Relaxed structures from a DFT study of Sb substituting for Cu at the Σ5 (210)[001] symmetric tilt grain boundary in fcc Cu; one Sb atom per 0.14 nm² of boundary, pulled along its normal at 0 K with the lateral lattice held, 30-site bicrystal 3.6 Å across at its narrowest with boundaries 12 Å apart

They can include metastable forms, forms that only their symmetry keeps from distorting, and reference structures, such as a clean host or a free molecule. Many lattices were held, and may come from another functional. Learned potentials proposed many of the starting structures, and made any amorphous part.

A periodic cell (28 Cu and 2 Sb atoms), relaxed in r2SCAN with the lattice held, which leaves a compressive stress of 10.5 GPa along z:
30
Lattice="3.5828 0 0 -1.7914 4.0057 0 0 0 24.735" pbc="T T T"
Sb 0.894 0.13 0.007
Cu 0.895 2.511 1.224
Cu 2.687 0.915 1.976
Cu -0.897 3.316 2.732
Cu 0.895 1.702 3.519
Cu 2.685 0.07 4.276
Cu -0.898 2.452 5.047
Cu 0.893 0.815 5.804
Cu 0.893 3.189 6.578
Cu 2.684 1.553 7.335
Cu -0.899 3.936 8.106
Cu 0.892 2.303 8.863
Cu 2.683 0.689 9.65
Cu -0.9 3.09 10.407
Cu 0.892 1.495 11.158
Sb 0.894 3.877 12.375
Cu 0.894 1.497 13.591
Cu -0.898 3.093 14.343
Cu 2.685 0.691 15.1
Cu 0.894 2.305 15.886
Cu -0.896 3.938 16.644
Cu 2.687 1.555 17.414
Cu 0.896 3.192 18.172
Cu 0.896 0.818 18.945
Cu -0.895 2.454 19.702
Cu 2.688 0.071 20.473
Cu 0.897 1.704 21.23
Cu -0.895 3.318 22.017
Cu 2.689 0.916 22.774
Cu 0.896 2.512 23.526

A periodic cell (28 Cu and 2 Sb atoms), relaxed in r2SCAN with the lattice held, which leaves a compressive stress of 3.4 GPa along z:
30
Lattice="3.5828 0 0 -1.7914 4.0057 0 0 0 25.4771" pbc="T T T"
Sb 0.894 0.043 0.007
Cu 0.895 2.422 1.258
Cu 2.687 0.823 2.063
Cu -0.896 3.235 2.825
Cu 0.896 1.645 3.624
Cu 2.686 0.024 4.412
Cu -0.897 2.425 5.203
Cu 0.894 0.807 5.975
Cu 0.894 3.196 6.778
Cu 2.684 1.578 7.551
Cu -0.898 3.979 8.34
Cu 0.892 2.358 9.129
Cu 2.683 0.767 9.928
Cu -0.899 3.179 10.688
Cu 0.892 1.58 11.494
Sb 0.894 3.958 12.745
Cu 0.892 1.577 13.996
Cu -0.899 3.176 14.801
Cu 2.683 0.765 15.563
Cu 0.892 2.355 16.362
Cu -0.899 3.975 17.15
Cu 2.684 1.574 17.941
Cu 0.893 3.192 18.714
Cu 0.893 0.803 19.516
Cu -0.898 2.421 20.289
Cu 2.685 0.02 21.079
Cu 0.895 1.641 21.867
Cu -0.897 3.232 22.667
Cu 2.686 0.821 23.428
Cu 0.894 2.42 24.233

A periodic cell (28 Cu and 2 Sb atoms), relaxed in r2SCAN with the lattice held, which leaves a tensile stress of 2.6 GPa along z:
30
Lattice="3.5828 0 0 -1.7914 4.0057 0 0 0 26.2191" pbc="T T T"
Sb -0.896 3.985 0.006
Cu 0.896 2.358 1.298
Cu 2.687 0.757 2.152
Cu -0.895 3.174 2.924
Cu 0.896 1.602 3.733
Cu 0.896 3.999 4.548
Cu -0.896 2.409 5.359
Cu 0.895 0.805 6.147
Cu 0.895 3.208 6.974
Cu 2.686 1.604 7.762
Cu 0.894 0.014 8.573
Cu 0.894 2.412 9.389
Cu 2.685 0.839 10.197
Cu -0.897 3.257 10.97
Cu 0.894 1.655 11.823
Sb 2.685 0.028 13.115
Cu 0.893 1.654 14.407
Cu -0.898 3.256 15.261
Cu 2.684 0.839 16.033
Cu 0.893 2.411 16.842
Cu 0.893 0.013 17.657
Cu 2.685 1.604 18.468
Cu 0.894 3.208 19.256
Cu 0.894 0.805 20.083
Cu -0.897 2.409 20.872
Cu 0.895 3.999 21.682
Cu 0.895 1.601 22.498
Cu -0.896 3.173 23.306
Cu 2.686 0.756 24.079
Cu 0.895 2.358 24.933

A periodic cell (28 Cu and 2 Sb atoms), relaxed in r2SCAN with the lattice held, which leaves a tensile stress of 7.2 GPa along z:
30
Lattice="3.5828 0 0 -1.7914 4.0057 0 0 0 26.9612" pbc="T T T"
Sb -0.893 3.964 0.003
Cu 0.897 2.334 1.348
Cu 2.688 0.725 2.246
Cu -0.895 3.141 3.031
Cu 0.897 1.578 3.849
Cu 0.896 3.983 4.687
Cu -0.895 2.399 5.517
Cu 0.897 0.803 6.322
Cu 0.896 3.213 7.169
Cu 2.687 1.617 7.973
Cu 0.896 0.033 8.803
Cu 0.896 2.439 9.64
Cu 2.687 0.875 10.458
Cu -0.894 3.291 11.244
Cu 0.896 1.681 12.141
Sb 2.686 0.051 13.485
Cu 0.897 1.682 14.829
Cu -0.893 3.292 15.727
Cu 2.689 0.876 16.512
Cu 0.898 2.44 17.33
Cu 0.898 0.035 18.167
Cu 2.689 1.618 18.997
Cu 0.898 3.214 19.801
Cu 0.899 0.805 20.648
Cu -0.892 2.401 21.452
Cu 0.899 3.985 22.282
Cu 0.899 1.58 23.12
Cu -0.893 3.143 23.938
Cu 2.689 0.726 24.723
Cu 0.898 2.335 25.621

A periodic cell (28 Cu and 2 Sb atoms), relaxed in r2SCAN with the lattice held, which leaves a tensile stress of 10.2 GPa along z:
30
Lattice="3.5828 0 0 -1.7914 4.0057 0 0 0 27.7032" pbc="T T T"
Sb -0.886 3.955 0.002
Cu 0.905 2.326 1.412
Cu 2.695 0.711 2.348
Cu -0.887 3.123 3.146
Cu 0.904 1.565 3.973
Cu 0.904 3.976 4.829
Cu -0.887 2.396 5.677
Cu 0.904 0.805 6.496
Cu 0.902 3.22 7.36
Cu 2.693 1.628 8.179
Cu 0.901 0.048 9.027
Cu 0.901 2.457 9.883
Cu 2.691 0.898 10.709
Cu -0.891 3.309 11.508
Cu 0.897 1.691 12.443
Sb 2.683 0.058 13.853
Cu 0.892 1.687 15.262
Cu -0.897 3.303 16.199
Cu 2.685 0.89 16.996
Cu 0.894 2.449 17.823
Cu 0.895 0.038 18.679
Cu 2.686 1.617 19.527
Cu 0.895 3.209 20.346
Cu 0.897 0.794 21.21
Cu -0.894 2.386 22.029
Cu 0.898 3.966 22.877
Cu 0.898 1.556 23.733
Cu -0.893 3.115 24.56
Cu 2.689 0.703 25.358
Cu 0.901 2.321 26.295

A periodic cell (28 Cu and 2 Sb atoms), relaxed in r2SCAN with the lattice held, which leaves a tensile stress of 12.5 GPa along z:
30
Lattice="3.5828 0 0 -1.7914 4.0057 0 0 0 28.4453" pbc="T T T"
Cu 0.903 2.319 1.486
Cu 2.689 0.698 2.454
Cu -0.893 3.106 3.265
Cu 0.898 1.549 4.1
Cu 0.897 3.962 4.972
Cu -0.895 2.384 5.836
Cu 0.896 0.796 6.67
Cu 0.894 3.214 7.546
Cu 2.684 1.625 8.38
Cu 0.893 0.047 9.245
Cu 0.893 2.461 10.115
Cu 2.684 0.903 10.95
Cu -0.898 3.312 11.762
Cu 0.888 1.69 12.728
Sb 2.679 0.059 14.222
Cu 0.894 1.69 15.709
Cu -0.893 3.311 16.677
Cu 2.69 0.902 17.488
Cu 0.899 2.46 18.324
Cu 0.9 0.047 19.194
Cu 2.691 1.625 20.059
Cu 0.9 3.214 20.893
Cu 0.902 0.795 21.769
Cu -0.888 2.384 22.603
Cu 0.904 3.962 23.468
Cu 0.904 1.548 24.338
Cu -0.887 3.106 25.174
Cu 2.695 0.697 25.986
Cu 0.907 2.319 26.953
Sb -0.886 3.95 28.442

A periodic cell (28 Cu and 2 Sb atoms), relaxed in r2SCAN with the lattice held, which leaves a tensile stress of 14.1 GPa along z:
30
Lattice="3.5828 0 0 -1.7914 4.0057 0 0 0 29.1874" pbc="T T T"
Cu 0.902 2.315 1.594
Cu 2.689 0.693 2.584
Cu -0.894 3.099 3.4
Cu 0.897 1.54 4.246
Cu 0.896 3.956 5.13
Cu -0.895 2.378 6.006
Cu 0.895 0.792 6.852
Cu 0.894 3.211 7.741
Cu 2.684 1.624 8.587
Cu 0.893 0.048 9.463
Cu 0.893 2.463 10.347
Cu 2.684 0.903 11.193
Cu -0.898 3.309 12.01
Cu 0.887 1.687 12.998
Sb 2.674 0.07 14.595
Cu 0.893 1.688 16.186
Cu -0.891 3.31 17.173
Cu 2.692 0.904 17.992
Cu 0.901 2.463 18.837
Cu 0.901 0.048 19.721
Cu 2.693 1.625 20.597
Cu 0.902 3.211 21.443
Cu 0.904 0.792 22.332
Cu -0.887 2.378 23.178
Cu 0.904 3.955 24.055
Cu 0.905 1.54 24.938
Cu -0.887 3.099 25.784
Cu 2.697 0.693 26.604
Cu 0.908 2.315 27.591
Sb -0.89 3.932 29.173

A periodic cell (28 Cu and 2 Sb atoms), relaxed in r2SCAN with the lattice held, which leaves a tensile stress of 14.4 GPa along z:
30
Lattice="3.5828 0 0 -1.7914 4.0057 0 0 0 29.3729" pbc="T T T"
Cu 0.914 2.32 1.628
Cu 2.701 0.7 2.623
Cu -0.881 3.106 3.437
Cu 0.91 1.547 4.284
Cu 0.911 3.963 5.172
Cu -0.88 2.388 6.05
Cu 0.91 0.803 6.898
Cu 0.909 3.224 7.79
Cu 2.7 1.639 8.638
Cu 0.909 0.064 9.517
Cu 0.909 2.48 10.403
Cu 2.699 0.921 11.25
Cu -0.884 3.327 12.07
Cu 0.902 1.705 13.06
Sb 2.689 0.091 14.669
Cu 0.893 1.695 16.312
Cu -0.895 3.315 17.306
Cu 2.687 0.909 18.121
Cu 0.896 2.468 18.969
Cu 0.896 0.052 19.856
Cu 2.686 1.627 20.734
Cu 0.895 3.212 21.582
Cu 0.896 0.791 22.473
Cu -0.894 2.376 23.322
Cu 0.896 3.952 24.201
Cu 0.896 1.535 25.086
Cu -0.895 3.095 25.933
Cu 2.688 0.688 26.756
Cu 0.903 2.31 27.744
Sb -0.881 3.925 29.331

A periodic cell (28 Cu and 2 Sb atoms), relaxed in PBEsol with the lattice held, which leaves a compressive stress of 10.6 GPa along z:
30
Lattice="3.5692 0 0 -1.7846 3.9905 0 0 0 24.6412" pbc="T T T"
Sb 0.89 0.117 -0.002
Cu 0.891 2.493 1.208
Cu 2.676 0.906 1.948
Cu -0.894 3.298 2.708
Cu 0.891 1.688 3.492
Cu 2.675 0.064 4.247
Cu -0.895 2.438 5.016
Cu 0.889 0.809 5.773
Cu 0.889 3.176 6.543
Cu 2.673 1.548 7.3
Cu -0.896 3.921 8.069
Cu 0.887 2.298 8.824
Cu 2.672 0.687 9.609
Cu -0.898 3.079 10.368
Cu 0.887 1.493 11.108
Sb 0.888 3.869 12.318
Cu 0.887 1.494 13.529
Cu -0.898 3.081 14.269
Cu 2.672 0.689 15.029
Cu 0.888 2.299 15.813
Cu -0.896 3.922 16.568
Cu 2.674 1.548 17.337
Cu 0.889 3.177 18.094
Cu 0.89 0.81 18.864
Cu -0.895 2.439 19.621
Cu 2.675 0.065 20.39
Cu 0.891 1.689 21.144
Cu -0.894 3.299 21.929
Cu 2.676 0.907 22.688
Cu 0.891 2.493 23.429

A periodic cell (28 Cu and 2 Sb atoms), relaxed in PBEsol with the lattice held, which leaves a compressive stress of 3.3 GPa along z:
30
Lattice="3.5692 0 0 -1.7846 3.9905 0 0 0 25.3805" pbc="T T T"
Sb 0.881 0.044 -0.001
Cu 0.881 2.416 1.245
Cu 2.666 0.827 2.038
Cu -0.903 3.229 2.802
Cu 0.882 1.639 3.599
Cu 2.665 0.026 4.384
Cu -0.904 2.417 5.173
Cu 0.881 0.805 5.944
Cu 0.881 3.186 6.743
Cu 2.665 1.574 7.515
Cu -0.904 3.965 8.304
Cu 0.88 2.352 9.088
Cu 2.665 0.763 9.884
Cu -0.904 3.163 10.65
Cu 0.881 1.574 11.442
Sb 0.883 3.946 12.688
Cu 0.882 1.573 13.934
Cu -0.903 3.162 14.727
Cu 2.666 0.762 15.493
Cu 0.881 2.352 16.289
Cu -0.903 3.964 17.073
Cu 2.666 1.573 17.862
Cu 0.881 3.184 18.634
Cu 0.881 0.803 19.433
Cu -0.903 2.415 20.204
Cu 2.666 0.024 20.994
Cu 0.882 1.636 21.779
Cu -0.903 3.225 22.574
Cu 2.666 0.824 23.341
Cu 0.881 2.415 24.133

A periodic cell (28 Cu and 2 Sb atoms), relaxed in PBEsol with the lattice held, which leaves a tensile stress of 2.9 GPa along z:
30
Lattice="3.5692 0 0 -1.7846 3.9905 0 0 0 26.1197" pbc="T T T"
Sb -0.903 3.968 0.001
Cu 0.881 2.348 1.288
Cu 2.664 0.756 2.129
Cu -0.904 3.161 2.904
Cu 0.881 1.59 3.711
Cu 0.88 3.979 4.523
Cu -0.904 2.394 5.331
Cu 0.88 0.796 6.118
Cu 0.879 3.19 6.942
Cu 2.664 1.592 7.73
Cu 0.879 0.006 8.537
Cu 0.879 2.395 9.349
Cu 2.663 0.824 10.157
Cu -0.906 3.23 10.931
Cu 0.879 1.639 11.773
Sb 2.664 0.021 13.06
Cu 0.881 1.641 14.347
Cu -0.903 3.233 15.189
Cu 2.665 0.828 15.964
Cu 0.881 2.399 16.77
Cu 0.881 0.009 17.583
Cu 2.666 1.594 18.391
Cu 0.881 3.191 19.178
Cu 0.882 0.797 20.002
Cu -0.903 2.395 20.789
Cu 0.883 3.98 21.598
Cu 0.883 1.59 22.41
Cu -0.902 3.162 23.216
Cu 2.667 0.756 23.992
Cu 0.882 2.348 24.833

A periodic cell (28 Cu and 2 Sb atoms), relaxed in PBEsol with the lattice held, which leaves a tensile stress of 7.6 GPa along z:
30
Lattice="3.5692 0 0 -1.7846 3.9905 0 0 0 26.8589" pbc="T T T"
Cu 0.876 2.315 1.333
Cu 2.66 0.719 2.219
Cu -0.909 3.125 3.005
Cu 0.875 1.563 3.823
Cu 0.875 3.96 4.657
Cu -0.91 2.382 5.484
Cu 0.874 0.793 6.288
Cu 0.874 3.195 7.131
Cu 2.658 1.605 7.935
Cu 0.874 0.027 8.762
Cu 0.874 2.424 9.597
Cu 2.658 0.862 10.412
Cu -0.91 3.268 11.201
Cu 0.876 1.669 12.085
Sb 2.665 0.047 13.424
Cu 0.882 1.667 14.762
Cu -0.902 3.264 15.647
Cu 2.666 0.858 16.434
Cu 0.882 2.42 17.251
Cu 0.882 0.022 18.086
Cu 2.667 1.599 18.913
Cu 0.882 3.189 19.717
Cu 0.883 0.787 20.561
Cu -0.901 2.376 21.363
Cu 0.883 3.954 22.192
Cu 0.884 1.556 23.026
Cu -0.901 3.118 23.842
Cu 2.668 0.712 24.631
Cu 0.883 2.312 25.515
Sb -0.905 3.935 26.855

A periodic cell (28 Cu and 2 Sb atoms), relaxed in PBEsol with the lattice held, which leaves a tensile stress of 10.7 GPa along z:
30
Lattice="3.5692 0 0 -1.7846 3.9905 0 0 0 27.5982" pbc="T T T"
Cu 0.885 2.309 1.392
Cu 2.669 0.703 2.314
Cu -0.9 3.106 3.115
Cu 0.884 1.548 3.942
Cu 0.883 3.949 4.794
Cu -0.901 2.375 5.64
Cu 0.883 0.79 6.459
Cu 0.882 3.196 7.319
Cu 2.666 1.611 8.139
Cu 0.882 0.036 8.984
Cu 0.881 2.438 9.837
Cu 2.665 0.88 10.664
Cu -0.903 3.283 11.464
Cu 0.88 1.678 12.387
Sb 2.663 0.057 13.787
Cu 0.879 1.68 15.191
Cu -0.904 3.284 16.115
Cu 2.664 0.881 16.913
Cu 0.88 2.438 17.741
Cu 0.881 0.037 18.594
Cu 2.665 1.611 19.439
Cu 0.881 3.196 20.258
Cu 0.882 0.789 21.119
Cu -0.902 2.374 21.938
Cu 0.882 3.948 22.783
Cu 0.883 1.546 23.637
Cu -0.902 3.104 24.463
Cu 2.668 0.701 25.264
Cu 0.884 2.307 26.186
Sb -0.902 3.93 27.589

A periodic cell (28 Cu and 2 Sb atoms), relaxed in PBEsol with the lattice held, which leaves a tensile stress of 13.1 GPa along z:
30
Lattice="3.5692 0 0 -1.7846 3.9905 0 0 0 28.3374" pbc="T T T"
Cu 0.887 2.299 1.465
Cu 2.669 0.69 2.418
Cu -0.9 3.091 3.23
Cu 0.884 1.533 4.069
Cu 0.884 3.938 4.936
Cu -0.9 2.366 5.798
Cu 0.884 0.784 6.632
Cu 0.883 3.193 7.507
Cu 2.667 1.612 8.341
Cu 0.883 0.039 9.203
Cu 0.883 2.444 10.071
Cu 2.667 0.887 10.909
Cu -0.902 3.287 11.721
Cu 0.879 1.678 12.674
Sb 2.662 0.06 14.148
Cu 0.879 1.679 15.631
Cu -0.902 3.288 16.585
Cu 2.667 0.887 17.397
Cu 0.883 2.444 18.235
Cu 0.882 0.039 19.104
Cu 2.667 1.611 19.964
Cu 0.883 3.192 20.799
Cu 0.884 0.783 21.674
Cu -0.9 2.364 22.508
Cu 0.885 3.936 23.37
Cu 0.884 1.532 24.238
Cu -0.9 3.088 25.077
Cu 2.669 0.688 25.888
Cu 0.886 2.296 26.843
Sb -0.9 3.915 28.327

A periodic cell (28 Cu and 2 Sb atoms), relaxed in PBEsol with the lattice held, which leaves a tensile stress of 14.8 GPa along z:
30
Lattice="3.5692 0 0 -1.7846 3.9905 0 0 0 29.0767" pbc="T T T"
Cu 0.887 2.295 1.571
Cu 2.669 0.685 2.54
Cu -0.901 3.082 3.359
Cu 0.882 1.524 4.209
Cu 0.882 3.93 5.088
Cu -0.902 2.359 5.963
Cu 0.881 0.779 6.81
Cu 0.88 3.19 7.695
Cu 2.663 1.61 8.543
Cu 0.878 0.039 9.418
Cu 0.878 2.446 10.297
Cu 2.662 0.887 11.147
Cu -0.908 3.285 11.967
Cu 0.873 1.674 12.937
Sb 2.659 0.073 14.525
Cu 0.874 1.677 16.111
Cu -0.908 3.286 17.078
Cu 2.662 0.888 17.898
Cu 0.878 2.447 18.748
Cu 0.879 0.04 19.628
Cu 2.663 1.611 20.502
Cu 0.88 3.191 21.349
Cu 0.881 0.78 22.234
Cu -0.902 2.36 23.082
Cu 0.883 3.931 23.956
Cu 0.883 1.524 24.835
Cu -0.901 3.082 25.684
Cu 2.669 0.685 26.507
Cu 0.888 2.295 27.474
Sb -0.898 3.898 29.053

A periodic cell (28 Cu and 2 Sb atoms), relaxed in PBEsol with the lattice held, which leaves a tensile stress of 15.5 GPa along z:
30
Lattice="3.5692 0 0 -1.7846 3.9905 0 0 0 29.4463" pbc="T T T"
Cu 0.886 2.298 1.638
Cu 2.667 0.687 2.608
Cu -0.903 3.084 3.433
Cu 0.881 1.524 4.287
Cu 0.882 3.931 5.17
Cu -0.903 2.361 6.05
Cu 0.881 0.782 6.902
Cu 0.88 3.192 7.793
Cu 2.664 1.613 8.645
Cu 0.879 0.043 9.525
Cu 0.879 2.45 10.408
Cu 2.663 0.89 11.262
Cu -0.906 3.286 12.087
Cu 0.875 1.676 13.059
Sb 2.661 0.086 14.696
Cu 0.872 1.673 16.353
Cu -0.909 3.283 17.327
Cu 2.661 0.886 18.149
Cu 0.877 2.446 19.004
Cu 0.877 0.039 19.888
Cu 2.661 1.61 20.767
Cu 0.878 3.189 21.619
Cu 0.879 0.778 22.509
Cu -0.905 2.357 23.361
Cu 0.879 3.928 24.241
Cu 0.879 1.521 25.124
Cu -0.905 3.081 25.978
Cu 2.665 0.684 26.803
Cu 0.884 2.294 27.775
Sb -0.901 3.882 29.426

A periodic cell (28 Cu and 2 Sb atoms), relaxed in PBEsol with the lattice held, which leaves a tensile stress of 15.8 GPa along z:
30
Lattice="3.5692 0 0 -1.7846 3.9905 0 0 0 29.6311" pbc="T T T"
Cu 0.888 2.298 1.664
Cu 2.669 0.689 2.641
Cu -0.901 3.085 3.464
Cu 0.883 1.524 4.321
Cu 0.882 3.932 5.206
Cu -0.901 2.361 6.089
Cu 0.882 0.782 6.945
Cu 0.881 3.193 7.836
Cu 2.665 1.615 8.692
Cu 0.881 0.044 9.574
Cu 0.88 2.451 10.459
Cu 2.664 0.891 11.316
Cu -0.905 3.287 12.141
Cu 0.874 1.677 13.119
Sb 2.656 0.102 14.789
Cu 0.87 1.686 16.472
Cu -0.911 3.297 17.451
Cu 2.658 0.901 18.274
Cu 0.875 2.461 19.131
Cu 0.875 0.053 20.018
Cu 2.659 1.624 20.9
Cu 0.876 3.202 21.754
Cu 0.878 0.79 22.646
Cu -0.907 2.369 23.501
Cu 0.878 3.94 24.383
Cu 0.879 1.532 25.269
Cu -0.905 3.091 26.126
Cu 2.665 0.694 26.951
Cu 0.884 2.304 27.928
Sb -0.903 3.875 29.6

A periodic cell (28 Cu and 2 Sb atoms), relaxed in RPBE with the lattice held, which leaves a compressive stress of 7.7 GPa along z:
30
Lattice="3.6801 0 0 -1.84 4.1144 0 0 0 25.4065" pbc="T T T"
Sb 0.916 0.12 0.003
Cu 0.917 2.566 1.251
Cu 2.757 0.927 2.016
Cu -0.923 3.392 2.799
Cu 0.918 1.734 3.604
Cu 2.757 0.061 4.384
Cu -0.923 2.509 5.177
Cu 0.917 0.832 5.958
Cu 0.917 3.274 6.752
Cu 2.757 1.597 7.532
Cu -0.923 4.045 8.325
Cu 0.916 2.372 9.105
Cu 2.756 0.715 9.91
Cu -0.924 3.18 10.693
Cu 0.916 1.54 11.458
Sb 0.916 3.987 12.706
Cu 0.916 1.541 13.954
Cu -0.924 3.18 14.719
Cu 2.757 0.715 15.502
Cu 0.916 2.373 16.307
Cu -0.923 4.045 17.087
Cu 2.757 1.597 17.88
Cu 0.917 3.274 18.66
Cu 0.917 0.832 19.455
Cu -0.923 2.509 20.236
Cu 2.757 0.06 21.028
Cu 0.918 1.733 21.809
Cu -0.922 3.39 22.614
Cu 2.758 0.926 23.396
Cu 0.918 2.565 24.162

A periodic cell (28 Cu and 2 Sb atoms), relaxed in RPBE with the lattice held, which leaves a compressive stress of 2.2 GPa along z:
30
Lattice="3.6801 0 0 -1.84 4.1144 0 0 0 26.1687" pbc="T T T"
Sb 0.921 0.044 0.003
Cu 0.919 2.487 1.285
Cu 2.758 0.844 2.106
Cu -0.922 3.318 2.896
Cu 0.918 1.682 3.711
Cu 2.757 0.021 4.524
Cu -0.924 2.486 5.336
Cu 0.916 0.825 6.133
Cu 0.915 3.281 6.956
Cu 2.755 1.62 7.752
Cu -0.925 4.086 8.565
Cu 0.914 2.425 9.378
Cu 2.753 0.789 10.192
Cu -0.927 3.263 10.983
Cu 0.913 1.619 11.803
Sb 0.912 4.062 13.086
Cu 0.913 1.618 14.37
Cu -0.926 3.259 15.191
Cu 2.754 0.784 15.979
Cu 0.914 2.421 16.796
Cu -0.925 4.082 17.608
Cu 2.756 1.616 18.42
Cu 0.916 3.276 19.217
Cu 0.917 0.821 20.041
Cu -0.923 2.481 20.837
Cu 2.757 0.016 21.649
Cu 0.918 1.678 22.462
Cu -0.922 3.314 23.277
Cu 2.758 0.841 24.066
Cu 0.919 2.484 24.888

A periodic cell (28 Cu and 2 Sb atoms), relaxed in RPBE with the lattice held, which leaves a tensile stress of 2.4 GPa along z:
30
Lattice="3.6801 0 0 -1.84 4.1144 0 0 0 26.9309" pbc="T T T"
Sb -0.923 4.09 -0.003
Cu 0.918 2.418 1.322
Cu 2.758 0.773 2.194
Cu -0.921 3.251 2.994
Cu 0.92 1.633 3.819
Cu 0.919 4.096 4.66
Cu -0.921 2.461 5.493
Cu 0.919 0.815 6.305
Cu 0.918 3.283 7.155
Cu 2.758 1.637 7.967
Cu 0.919 0.001 8.8
Cu 0.918 2.466 9.641
Cu 2.758 0.847 10.466
Cu -0.921 3.326 11.266
Cu 0.917 1.678 12.138
Sb 2.756 0.003 13.463
Cu 0.917 1.674 14.787
Cu -0.922 3.32 15.659
Cu 2.757 0.841 16.459
Cu 0.918 2.46 17.285
Cu -0.922 4.11 18.126
Cu 2.758 1.631 18.958
Cu 0.918 3.278 19.771
Cu 0.919 0.809 20.621
Cu -0.921 2.455 21.433
Cu 0.919 4.09 22.265
Cu 0.919 1.626 23.107
Cu -0.921 3.245 23.932
Cu 2.758 0.766 24.731
Cu 0.918 2.414 25.603

A periodic cell (28 Cu and 2 Sb atoms), relaxed in RPBE with the lattice held, which leaves a tensile stress of 5.8 GPa along z:
30
Lattice="3.6801 0 0 -1.84 4.1144 0 0 0 27.6931" pbc="T T T"
Sb -0.928 4.058 -0.002
Cu 0.915 2.384 1.375
Cu 2.756 0.733 2.293
Cu -0.923 3.211 3.105
Cu 0.917 1.602 3.94
Cu 0.917 4.074 4.806
Cu -0.922 2.446 5.657
Cu 0.918 0.807 6.486
Cu 0.917 3.284 7.357
Cu 2.758 1.645 8.186
Cu 0.918 0.017 9.037
Cu 0.919 2.489 9.903
Cu 2.759 0.88 10.738
Cu -0.92 3.358 11.55
Cu 0.919 1.706 12.469
Sb 2.76 0.032 13.846
Cu 0.916 1.707 15.222
Cu -0.925 3.359 16.141
Cu 2.754 0.881 16.952
Cu 0.914 2.49 17.788
Cu 0.914 0.019 18.653
Cu 2.754 1.647 19.504
Cu 0.914 3.286 20.333
Cu 0.914 0.81 21.203
Cu -0.926 2.448 22.033
Cu 0.914 4.076 22.884
Cu 0.914 1.604 23.749
Cu -0.925 3.213 24.585
Cu 2.754 0.734 25.395
Cu 0.913 2.385 26.315

A periodic cell (28 Cu and 2 Sb atoms), relaxed in RPBE with the lattice held, which leaves a tensile stress of 8.1 GPa along z:
30
Lattice="3.6801 0 0 -1.84 4.1144 0 0 0 28.4553" pbc="T T T"
Cu 0.914 2.387 1.433
Cu 2.753 0.727 2.391
Cu -0.926 3.203 3.217
Cu 0.913 1.597 4.063
Cu 0.913 4.073 4.947
Cu -0.926 2.448 5.818
Cu 0.913 0.812 6.664
Cu 0.912 3.293 7.551
Cu 2.752 1.657 8.398
Cu 0.913 0.032 9.268
Cu 0.913 2.508 10.153
Cu 2.752 0.903 10.999
Cu -0.927 3.379 11.824
Cu 0.912 1.719 12.784
Sb 2.756 0.044 14.223
Cu 0.913 1.718 15.659
Cu -0.927 3.377 16.619
Cu 2.753 0.901 17.444
Cu 0.913 2.506 18.291
Cu 0.913 0.03 19.175
Cu 2.752 1.655 20.045
Cu 0.913 3.29 20.892
Cu 0.914 0.81 21.779
Cu -0.926 2.445 22.625
Cu 0.913 4.071 23.496
Cu 0.914 1.595 24.38
Cu -0.926 3.201 25.227
Cu 2.754 0.725 26.052
Cu 0.915 2.385 27.011
Sb -0.928 4.061 28.45

A periodic cell (28 Cu and 2 Sb atoms), relaxed in RPBE with the lattice held, which leaves a tensile stress of 9.9 GPa along z:
30
Lattice="3.6801 0 0 -1.84 4.1144 0 0 0 29.2175" pbc="T T T"
Cu 0.908 2.388 1.5
Cu 2.747 0.722 2.5
Cu -0.933 3.196 3.335
Cu 0.907 1.59 4.194
Cu 0.906 4.067 5.095
Cu -0.932 2.443 5.983
Cu 0.907 0.81 6.846
Cu 0.906 3.291 7.748
Cu 2.745 1.657 8.611
Cu 0.906 0.032 9.5
Cu 0.906 2.51 10.4
Cu 2.745 0.903 11.259
Cu -0.935 3.376 12.096
Cu 0.906 1.711 13.092
Sb 2.757 0.039 14.601
Cu 0.91 1.711 16.114
Cu -0.929 3.376 17.111
Cu 2.751 0.904 17.947
Cu 0.912 2.509 18.805
Cu 0.912 0.032 19.706
Cu 2.751 1.657 20.594
Cu 0.911 3.29 21.457
Cu 0.912 0.809 22.359
Cu -0.927 2.442 23.221
Cu 0.912 4.067 24.109
Cu 0.912 1.59 25.01
Cu -0.927 3.194 25.868
Cu 2.753 0.722 26.704
Cu 0.913 2.387 27.703
Sb -0.934 4.057 29.206

A periodic cell (28 Cu and 2 Sb atoms), relaxed in RPBE with the lattice held, which leaves a tensile stress of 11.3 GPa along z:
30
Lattice="3.6801 0 0 -1.84 4.1144 0 0 0 29.9797" pbc="T T T"
Cu 0.916 2.392 1.603
Cu 2.755 0.726 2.62
Cu -0.926 3.196 3.465
Cu 0.915 1.589 4.336
Cu 0.914 4.068 5.249
Cu -0.924 2.444 6.152
Cu 0.916 0.812 7.029
Cu 0.915 3.295 7.943
Cu 2.755 1.663 8.82
Cu 0.916 0.04 9.724
Cu 0.916 2.519 10.637
Cu 2.756 0.912 11.509
Cu -0.925 3.383 12.353
Cu 0.917 1.718 13.372
Sb 2.778 0.065 14.988
Cu 0.918 1.719 16.592
Cu -0.923 3.385 17.61
Cu 2.759 0.915 18.455
Cu 0.918 2.522 19.327
Cu 0.919 0.043 20.239
Cu 2.757 1.667 21.143
Cu 0.918 3.299 22.02
Cu 0.919 0.816 22.934
Cu -0.921 2.448 23.811
Cu 0.917 4.071 24.716
Cu 0.916 1.592 25.628
Cu -0.924 3.199 26.5
Cu 2.756 0.729 27.346
Cu 0.917 2.394 28.363
Sb -0.936 4.046 29.97

A periodic cell (28 Cu and 2 Sb atoms), relaxed in RPBE with the lattice held, which leaves a tensile stress of 11.8 GPa along z:
30
Lattice="3.6801 0 0 -1.84 4.1144 0 0 0 30.3608" pbc="T T T"
Cu 0.924 2.398 1.667
Cu 2.765 0.733 2.702
Cu -0.916 3.199 3.54
Cu 0.924 1.591 4.42
Cu 0.923 4.07 5.337
Cu -0.915 2.447 6.246
Cu 0.925 0.816 7.129
Cu 0.924 3.298 8.047
Cu 2.763 1.667 8.93
Cu 0.925 0.044 9.839
Cu 0.924 2.524 10.755
Cu 2.765 0.915 11.633
Cu -0.917 3.383 12.482
Cu 0.927 1.717 13.509
Sb 2.795 0.083 15.147
Cu 0.916 1.712 16.841
Cu -0.927 3.378 17.873
Cu 2.755 0.91 18.715
Cu 0.915 2.518 19.594
Cu 0.916 0.038 20.512
Cu 2.754 1.662 21.42
Cu 0.915 3.292 22.303
Cu 0.915 0.81 23.222
Cu -0.924 2.441 24.105
Cu 0.914 4.064 25.015
Cu 0.914 1.584 25.929
Cu -0.926 3.194 26.808
Cu 2.755 0.725 27.659
Cu 0.913 2.391 28.682
Sb -0.947 4.024 30.294
